Relaxed crystal structures

LiTiGa6 (P4/mmm), relaxed in r2SCAN:
{"group": "P4/mmm", "cell": {"a": 5.603, "c": 3.924}, "sites": [["Li", "1a", 0, 0, 0], ["Ti", "1c", 0.5, 0.5, 0], ["Ga", "2f", 0, 0.5, 0], ["Ga", "4k", 0.2472, 0.2472, 0.5]]}

LiTiGa6 (P4/mmm), relaxed in r2SCAN:
{"group": "P4/mmm", "cell": {"a": 3.844, "c": 8.607}, "sites": [["Ti", "1a", 0, 0, 0], ["Li", "1d", 0.5, 0.5, 0.5], ["Ga", "1c", 0.5, 0.5, 0], ["Ga", "1b", 0, 0, 0.5], ["Ga", "4i", 0, 0.5, 0.2482]]}

LiTiGa6 (P4/mmm), relaxed in r2SCAN:
{"group": "P4/mmm", "cell": {"a": 3.934, "c": 8.027}, "sites": [["Ti", "1a", 0, 0, 0], ["Li", "1b", 0, 0, 0.5], ["Ga", "1c", 0.5, 0.5, 0], ["Ga", "1d", 0.5, 0.5, 0.5], ["Ga", "4i", 0, 0.5, 0.254]]}
